Relaxed structures from a DFT study of Au substituting for Si at the Σ5 (210)[001] symmetric tilt grain boundary in diamond-cubic Si

They can include metastable forms and reference structures, such as a clean host or a free molecule. Learned potentials proposed many of the starting structures, and made any amorphous part.

A periodic cell (AuSi143, net moment 1 μB), relaxed in r2SCAN:
144
Lattice="8.1664 6.0868 0 -8.1664 6.0868 0 0 0 29.2771" pbc="T T T"
Si 2.719 2.887 -0.002
Si -0.003 8.973 -0.003
Si -0.917 4.267 0.754
Si 4.525 4.274 0.75
Si 1.805 10.355 0.756
Si -7.697 6.152 1.104
Si -2.252 6.15 1.104
Si 3.189 6.154 1.104
Si 1.74 1.867 1.856
Si -0.981 7.954 1.856
Si 4.465 7.954 1.859
Si 0.369 3.632 2.576
Si -2.353 9.722 2.563
Si 3.093 9.718 2.577
Si -3.675 5.505 2.945
Si 1.766 5.508 2.944
Si 7.213 5.505 2.944
Si -5.033 7.309 3.635
Si 0.411 7.312 3.64
Si 5.859 7.31 3.643
Si -3.723 9.139 4.334
Si -0.994 3.046 4.36
Si 1.728 9.132 4.36
Si -2.35 4.911 4.824
Si 3.094 4.913 4.82
Si 0.372 10.996 4.823
Si -6.416 6.708 5.459
Si -0.975 6.713 5.462
Si 4.475 6.708 5.467
Si 0.399 2.434 6.142
Si -2.337 8.533 6.108
Si 3.121 8.521 6.144
Si -3.702 4.304 6.661
Si 1.743 4.305 6.655
Si -0.986 10.385 6.653
Si -5.074 6.109 7.301
Si 0.38 6.109 7.296
Si 5.82 6.103 7.308
Si -3.717 7.934 7.907
Si -0.983 1.826 7.952
Si 1.746 7.909 7.957
Si -2.325 3.694 8.472
Si 3.101 3.701 8.481
Si 0.386 9.773 8.465
Si -6.437 5.5 9.129
Si -0.97 5.516 9.13
Si 4.481 5.495 9.154
Si -2.351 7.332 9.708
Si 0.363 1.22 9.791
Si 3.101 7.288 9.791
Si -3.725 3.077 10.249
Si 1.703 3.09 10.276
Si -0.981 9.166 10.27
Si -5.053 4.895 10.936
Si 0.373 4.935 10.996
Si 5.863 4.903 10.988
Si -3.649 6.672 11.524
Si 1.791 6.693 11.683
Si 7.218 6.723 11.683
Si 3.109 2.454 12.015
Si -2.377 2.518 12.056
Si 0.39 8.565 12.058
Si 4.48 4.209 12.764
Si -1.046 4.315 12.787
Si 1.769 10.34 12.772
Si -7.694 6.048 13.519
Si 3.212 6.024 13.535
Au -2.486 6.098 13.58
Si 1.828 1.833 13.855
Si -0.822 7.904 13.906
Si 4.531 7.926 13.885
Si -0.015 3.245 14.625
Si -2.706 9.231 14.609
Si 2.758 9.339 14.658
Si -1.807 1.837 15.398
Si -4.49 7.817 15.377
Si 0.963 7.944 15.43
Si 7.686 6.025 15.735
Si 2.264 6.031 15.754
Si -3.096 5.967 15.935
Si 0.99 4.221 16.503
Si -1.735 10.281 16.485
Si -4.454 4.212 16.573
Si -3.09 2.434 17.244
Si 2.361 2.43 17.198
Si -0.353 8.543 17.249
Si -7.219 6.657 17.59
Si 3.682 6.651 17.607
Si -1.746 6.69 17.719
Si 5.034 4.841 18.28
Si -5.87 4.86 18.327
Si -0.393 4.855 18.318
Si -1.725 3.039 19.021
Si 3.711 3.027 19.002
Si 0.989 9.131 19.043
Si -0.371 1.174 19.478
Si 2.351 7.263 19.484
Si -3.096 7.279 19.55
Si -4.48 5.472 20.142
Si 0.978 5.466 20.139
Si 6.411 5.461 20.112
Si -3.122 3.657 20.802
Si 2.327 3.651 20.796
Si -0.407 9.744 20.819
Si 0.975 1.788 21.319
Si 3.698 7.878 21.321
Si -1.751 7.89 21.369
Si -5.824 6.077 21.979
Si -0.379 6.076 21.974
Si 5.067 6.073 21.957
Si -1.75 4.274 22.614
Si 3.698 4.271 22.61
Si 0.972 10.363 22.622
Si -0.403 2.407 23.129
Si 2.319 8.495 23.132
Si -3.128 8.501 23.163
Si -4.484 6.686 23.82
Si 0.963 6.685 23.813
Si 6.407 6.683 23.803
Si 2.344 4.888 24.445
Si -3.101 4.888 24.451
Si -0.379 10.978 24.455
Si 0.986 3.026 24.912
Si -1.734 9.118 24.932
Si 3.708 9.113 24.914
Si -5.867 7.295 25.638
Si -0.42 7.294 25.635
Si 5.024 7.293 25.628
Si -7.222 5.493 26.331
Si -1.777 5.491 26.328
Si 3.667 5.491 26.325
Si -0.377 3.62 26.694
Si -3.1 9.709 26.705
Si 2.345 9.707 26.696
Si -1.752 1.859 27.412
Si -4.474 7.946 27.419
Si 0.971 7.947 27.416
Si -3.2 6.145 28.167
Si 2.245 6.147 28.165
Si 7.689 6.148 28.167
Si -4.536 4.263 28.516
Si 0.909 4.264 28.514
Si -1.813 10.355 28.518
Si -2.725 2.884 29.273
